Relaxed crystal structures

SmGa4 (I4/mmm), relaxed in r2SCAN:
{"group": "I4/mmm", "cell": {"a": 4.451, "c": 9.923}, "sites": [["Sm", "2a", 0, 0, 0], ["Ga", "4d", 0, 0.5, 0.25], ["Ga", "4e", 0, 0, 0.3781]]}

SmZnGa3 (I-4m2), relaxed in r2SCAN:
{"group": "I-4m2", "cell": {"a": 4.218, "c": 10.555}, "sites": [["Sm", "2a", 0, 0, 0], ["Zn", "2c", 0, 0.5, 0.25], ["Ga", "2d", 0, 0.5, 0.75], ["Ga", "4e", 0, 0, 0.3851]]}

SmGa3Al (I-4m2), relaxed in r2SCAN:
{"group": "I-4m2", "cell": {"a": 4.18, "c": 11.074}, "sites": [["Sm", "2a", 0, 0, 0], ["Al", "2c", 0, 0.5, 0.25], ["Ga", "2d", 0, 0.5, 0.75], ["Ga", "4e", 0, 0, 0.3889]]}

SmGaGe (I41md), relaxed in r2SCAN:
{"group": "I4_1md", "cell": {"a": 4.217, "c": 14.405}, "sites": [["Sm", "4a", 0, 0, 0], ["Ga", "4a", 0, 0, 0.4166], ["Ge", "4a", 0, 0, 0.583]]}

SmCd2Ga2 (I4/mmm), relaxed in r2SCAN:
{"group": "I4/mmm", "cell": {"a": 4.32, "c": 11.445}, "sites": [["Sm", "2a", 0, 0, 0], ["Cd", "4d", 0, 0.5, 0.25], ["Ga", "4e", 0, 0, 0.3951]]}

SmHg2Ga2 (I4/mmm), relaxed in PBEsol:
{"group": "I4/mmm", "cell": {"a": 4.35, "c": 11.074}, "sites": [["Sm", "2a", 0, 0, 0], ["Hg", "4d", 0, 0.5, 0.25], ["Ga", "4e", 0, 0, 0.3929]]}

SmHg2Ga2 (I4/mmm), relaxed in r2SCAN:
{"group": "I4/mmm", "cell": {"a": 4.412, "c": 11.083}, "sites": [["Sm", "2a", 0, 0, 0], ["Hg", "4d", 0, 0.5, 0.25], ["Ga", "4e", 0, 0, 0.3922]]}

SmHg3 (Pm-3m), relaxed in r2SCAN:
{"group": "Pm-3m", "cell": {"a": 4.621}, "sites": [["Sm", "1a", 0, 0, 0], ["Hg", "3c", 0, 0.5, 0.5]]}

SmCd2Ga2 (Imma), relaxed in r2SCAN:
{"group": "Imma", "cell": {"a": 4.283, "b": 6.811, "c": 14.562}, "sites": [["Sm", "4e", 0, 0.25, 0.1363], ["Cd", "4e", 0, 0.25, 0.9048], ["Cd", "4b", 0, 0, 0.5], ["Ga", "8h", 0, 0.9509, 0.3023]]}

SmCd2Ga2 (Pmma), relaxed in r2SCAN:
{"group": "Pmma", "cell": {"a": 4.322, "b": 4.276, "c": 11.554}, "sites": [["Sm", "2f", 0.25, 0.5, 0.8422], ["Ga", "2e", 0.25, 0, 0.05], ["Ga", "2e", 0.25, 0, 0.2582], ["Cd", "2e", 0.25, 0, 0.6007], ["Cd", "2f", 0.25, 0.5, 0.408]]}
